Relaxed crystal structures

W7C3 (P63), relaxed in r2SCAN:
{"group": "P6_3", "cell": {"a": 7.95, "c": 4.68}, "sites": [["W", "2b", "1/3", "2/3", 0.258], ["W", "6c", 0.1817, 0.2245, 0.234], ["W", "6c", 0.4756, 0.0961, 0.2327], ["C", "6c", 0.1448, 0.4278, -0.0119]]}

Mo7C3 (P63), relaxed in r2SCAN:
{"group": "P6_3", "cell": {"a": 7.938, "c": 4.678}, "sites": [["Mo", "2b", "1/3", "2/3", 0.258], ["Mo", "6c", 0.1814, 0.2243, 0.241], ["Mo", "6c", 0.4763, 0.0971, 0.2406], ["C", "6c", 0.143, 0.4257, -0.0052]]}

Ta7C3 (P63), relaxed in r2SCAN:
{"group": "P6_3", "cell": {"a": 8.195, "c": 4.942}, "sites": [["Ta", "2b", "1/3", "2/3", 0.252], ["Ta", "6c", 0.1914, 0.2398, 0.2517], ["Ta", "6c", 0.4755, 0.0962, 0.2495], ["C", "6c", 0.1448, 0.4301, 0.0017]]}

Ta7C3 (P-3), relaxed in r2SCAN:
{"group": "P-3", "cell": {"a": 8.19, "c": 4.946}, "sites": [["Ta", "2d", "1/3", "2/3", 0.252], ["Ta", "6g", 0.1927, 0.2405, 0.259], ["Ta", "6g", 0.4736, 0.0952, 0.2538], ["C", "6g", 0.1421, 0.4276, -0.0003]]}

Ta7C3 (P-3m1), relaxed in r2SCAN:
{"group": "P-3m1", "cell": {"a": 3.091, "c": 17.348}, "sites": [["Ta", "1a", 0, 0, 0], ["Ta", "2d", "1/3", "2/3", 0.1415], ["Ta", "2d", "1/3", "2/3", 0.7139], ["Ta", "2d", "1/3", "2/3", 0.4274], ["C", "2c", 0, 0, 0.2154], ["C", "1b", 0, 0, 0.5]]}

Ta7C3 (C2/m), relaxed in r2SCAN:
{"group": "C2/m", "cell": {"a": 5.304, "b": 3.134, "c": 17.376, "beta": 97.34}, "sites": [["Ta", "2a", 0, 0, 0], ["Ta", "4i", 0.5067, 0, 0.1392], ["Ta", "4i", 0.2321, 0, 0.2852], ["Ta", "4i", 0.6359, 0, 0.4271], ["C", "4i", 0.869, 0, 0.2132], ["C", "2c", 0, 0, 0.5]]}

Nb7C3 (P63), relaxed in r2SCAN:
{"group": "P6_3", "cell": {"a": 8.241, "c": 4.982}, "sites": [["Nb", "2b", "1/3", "2/3", 0.252], ["Nb", "6c", 0.1916, 0.2405, 0.2567], ["Nb", "6c", 0.4758, 0.0966, 0.2559], ["C", "6c", 0.1433, 0.4287, 0.0066]]}

Ti7C3 (R-3m), relaxed in r2SCAN:
{"group": "R-3m", "cell": {"a": 3.063, "c": 50.56}, "sites": [["Ti", "3a", 0, 0, 0], ["Ti", "6c", 0, 0, 0.2852], ["Ti", "6c", 0, 0, 0.4269], ["Ti", "6c", 0, 0, 0.1441], ["C", "6c", 0, 0, 0.0711], ["C", "3b", 0, 0, 0.5]]}

Cr7C3 (P63mc), relaxed in r2SCAN:
{"group": "P6_3mc", "cell": {"a": 6.922, "c": 4.467}, "sites": [["Cr", "2b", "1/3", "2/3", 0.818], ["Cr", "6c", 0.4555, 0.5445, 0.2927], ["Cr", "6c", 0.1241, 0.8759, -0.0116], ["C", "6c", 0.189, 0.811, 0.5758]]}
